Relaxed structures: P4mm BaTiO3(110) on Fm-3m KI(110)

3 cells of BaTiO3(110) on 2 of KI(110), with [1-11] along [001]; the film is strained by +1.8% and +0.3% in the plane and +0.4% along its normal. The learned potential PET-MAD placed the film on the substrate, for up to three pairs of terminations. DFT then relaxed up to 6 Å on each side of the interface, with the rest of the substrate held and the rest of the film rigid, and the same atoms of each slab alone.

The interface (21 Ba, 16 I, 16 K, 63 O and 21 Ti atoms), relaxed in r2SCAN+rVV10:
137
Lattice="0 7.0129 0 -9.9177 0 0 0 0 51.84" pbc="T T F"
I -7.434 0 6.746
I -2.475 0 6.746
K -7.438 3.503 6.859
K -2.479 3.503 6.859
K -9.914 0.001 9.168
K -4.955 0.001 9.168
I -4.959 3.508 9.21
I 0 3.508 9.21
I -7.438 0 11.686
I -2.479 0 11.686
K -7.438 3.506 11.686
K -2.479 3.506 11.686
K -4.959 0 14.165
K 0 0 14.165
I -4.959 3.506 14.165
I 0 3.506 14.165
I -7.438 0 16.645
I -2.479 0 16.645
K -7.438 3.506 16.645
K -2.479 3.506 16.645
K -4.959 0 19.124
K 0 0 19.124
I -4.959 3.506 19.124
I 0 3.506 19.124
I -2.447 6.919 21.345
K -2.521 3.478 21.4
I -7.399 0.061 21.807
K -7.428 3.563 21.973
K -4.183 0.908 24.038
K -0.301 6.174 24.033
I -0.67 2.523 24.085
I -4.569 4.304 24.174
O -8.66 4.839 25.629
O -2.504 6.64 25.746
O -5.99 1.635 25.917
Ba -8.408 2.18 26.793
Ba -1.895 4.266 26.94
O -3.342 1.977 26.982
Ti -5.239 2.772 27.044
Ba -5.136 6.401 27.011
O -0.092 6.811 27.043
Ti -1.968 0.63 27.077
O -6.498 4.104 27.184
Ti -8.626 5.558 27.183
O -7.457 6.703 28.281
O -0.903 2.059 28.362
O -9.261 4.314 28.378
O -4.075 4.293 28.425
O -2.581 6.63 28.464
O -5.77 1.859 28.571
Ti -6.87 0.759 29.804
O -8.315 1.915 29.763
Ti -0.285 3.073 29.793
Ba -6.765 4.237 29.83
Ti -3.568 5.354 29.841
O -5.024 6.51 29.828
Ba -3.464 1.901 29.858
O -1.697 4.271 29.853
Ba -0.187 6.634 29.879
O -0.897 1.946 31.183
O -4.21 4.244 31.226
O -7.533 6.622 31.16
O -5.889 1.926 31.281
O -9.153 4.293 31.254
O -2.552 6.622 31.278
Ti -1.933 0.71 32.647
Ba -8.447 1.908 32.647
O -3.342 1.901 32.648
Ti -5.239 3.048 32.647
O -6.648 4.239 32.648
Ba -1.835 4.246 32.647
Ti -8.545 5.386 32.647
Ba -5.141 6.583 32.647
O -0.036 6.576 32.648
O -5.853 1.948 34.035
O -9.159 4.286 34.035
O -2.547 6.623 34.035
O -0.895 1.947 34.086
O -4.201 4.285 34.086
O -7.507 6.623 34.086
Ti -6.892 0.71 35.471
O -8.301 1.901 35.472
Ba -3.488 1.908 35.471
Ti -0.28 3.048 35.471
Ba -6.794 4.246 35.471
O -1.689 4.239 35.472
Ti -3.586 5.386 35.471
O -4.995 6.576 35.472
Ba -0.182 6.583 35.471
O -5.854 1.947 36.909
O -0.894 1.948 36.859
O -9.16 4.285 36.909
O -4.2 4.286 36.859
O -7.506 6.623 36.859
O -2.548 6.623 36.909
Ti -1.933 0.71 38.294
Ba -8.447 1.908 38.294
O -3.342 1.901 38.295
Ti -5.239 3.048 38.294
O -6.648 4.239 38.295
Ba -1.835 4.246 38.294
Ti -8.545 5.386 38.294
Ba -5.141 6.583 38.294
O -0.036 6.576 38.295
O -5.853 1.948 39.682
O -0.895 1.947 39.733
O -9.159 4.286 39.682
O -4.201 4.285 39.733
O -7.507 6.623 39.733
O -2.547 6.623 39.682
Ti -6.886 0.71 41.142
O -8.32 1.89 41.136
Ba -3.47 1.922 41.08
Ti -0.275 3.047 41.142
O -1.708 4.228 41.136
Ba -6.776 4.26 41.08
Ti -3.58 5.385 41.142
O -5.014 6.566 41.136
Ba -0.164 6.597 41.08
O -5.855 1.964 42.422
O -9.161 4.301 42.422
O -2.55 6.639 42.422
O -0.831 2.025 42.604
O -4.137 4.362 42.604
O -7.443 6.7 42.604
Ti -1.964 0.586 43.837
Ti -5.27 2.924 43.837
Ti -8.576 5.261 43.837
O -3.312 1.989 43.91
O -6.618 4.327 43.91
O -0.006 6.664 43.91
Ba -8.411 1.92 44.058
Ba -1.799 4.257 44.058
Ba -5.105 6.595 44.058
O -5.898 1.895 45.086
O -9.204 4.232 45.086
O -2.592 6.57 45.086

The strained slab of P4mm BaTiO3(110) alone (21 Ba, 63 O and 21 Ti atoms), relaxed in r2SCAN+rVV10:
105
Lattice="0 7.0129 0 -9.9177 0 0 0 0 33.6" pbc="T T F"
O -5.914 1.885 7.198
O -9.219 4.224 7.197
O -2.607 6.562 7.197
Ba -8.399 1.926 8.234
Ba -1.787 4.264 8.235
Ba -5.093 6.601 8.235
Ti -1.944 0.574 8.43
O -3.328 1.992 8.371
Ti -5.251 2.911 8.43
O -6.633 4.329 8.371
Ti -8.556 5.249 8.43
O -0.021 6.667 8.372
O -0.834 2.035 9.66
O -4.14 4.372 9.661
O -7.445 6.71 9.66
O -5.85 1.972 9.854
O -9.155 4.31 9.854
O -2.544 6.647 9.854
Ti -6.884 0.707 11.132
O -8.32 1.898 11.13
Ti -0.272 3.045 11.132
O -1.707 4.236 11.13
Ti -3.578 5.382 11.132
O -5.014 6.573 11.13
Ba -3.462 1.919 11.181
Ba -6.768 4.256 11.181
Ba -0.156 6.594 11.181
O -0.908 1.932 12.508
O -4.214 4.269 12.508
O -7.52 6.607 12.508
O -5.863 1.939 12.609
O -9.169 4.277 12.609
O -2.557 6.614 12.609
Ti -1.932 0.707 13.976
Ba -8.446 1.905 13.976
O -3.341 1.898 13.977
Ti -5.238 3.045 13.976
O -6.647 4.236 13.977
Ba -1.834 4.243 13.976
Ti -8.544 5.383 13.976
Ba -5.14 6.58 13.976
O -0.035 6.573 13.977
O -5.852 1.945 15.364
O -0.894 1.944 15.415
O -9.158 4.282 15.364
O -4.2 4.282 15.415
O -7.506 6.62 15.415
O -2.546 6.62 15.364
Ti -6.891 0.707 16.799
O -8.3 1.898 16.801
Ba -3.487 1.905 16.8
Ti -0.279 3.045 16.799
Ba -6.793 4.243 16.8
O -1.688 4.236 16.801
Ti -3.585 5.383 16.799
O -4.994 6.573 16.801
Ba -0.181 6.58 16.8
O -5.853 1.944 18.238
O -0.893 1.945 18.188
O -9.159 4.282 18.238
O -4.199 4.282 18.188
O -7.505 6.62 18.188
O -2.547 6.62 18.238
Ti -1.932 0.707 19.623
Ba -8.446 1.905 19.623
O -3.341 1.898 19.624
Ti -5.238 3.045 19.623
O -6.647 4.236 19.624
Ba -1.834 4.243 19.623
Ti -8.544 5.383 19.623
Ba -5.14 6.58 19.623
O -0.035 6.573 19.624
O -5.852 1.945 21.011
O -9.158 4.282 21.011
O -2.546 6.62 21.011
O -0.894 1.944 21.061
O -4.2 4.282 21.061
O -7.506 6.62 21.061
Ba -3.469 1.919 22.408
Ba -6.774 4.256 22.408
Ba -0.163 6.594 22.408
Ti -6.885 0.706 22.47
O -8.319 1.887 22.465
Ti -0.273 3.044 22.47
O -1.707 4.225 22.465
Ti -3.579 5.382 22.47
O -5.013 6.563 22.465
O -5.854 1.96 23.751
O -9.16 4.298 23.751
O -2.548 6.636 23.751
O -0.83 2.022 23.933
O -4.136 4.359 23.933
O -7.442 6.697 23.933
Ti -1.963 0.583 25.166
O -3.311 1.986 25.239
Ti -5.269 2.92 25.166
O -6.617 4.324 25.239
Ti -8.575 5.258 25.166
O -0.005 6.661 25.239
Ba -8.41 1.917 25.386
Ba -1.798 4.254 25.386
Ba -5.104 6.592 25.386
O -5.896 1.891 26.414
O -9.202 4.229 26.414
O -2.591 6.567 26.414
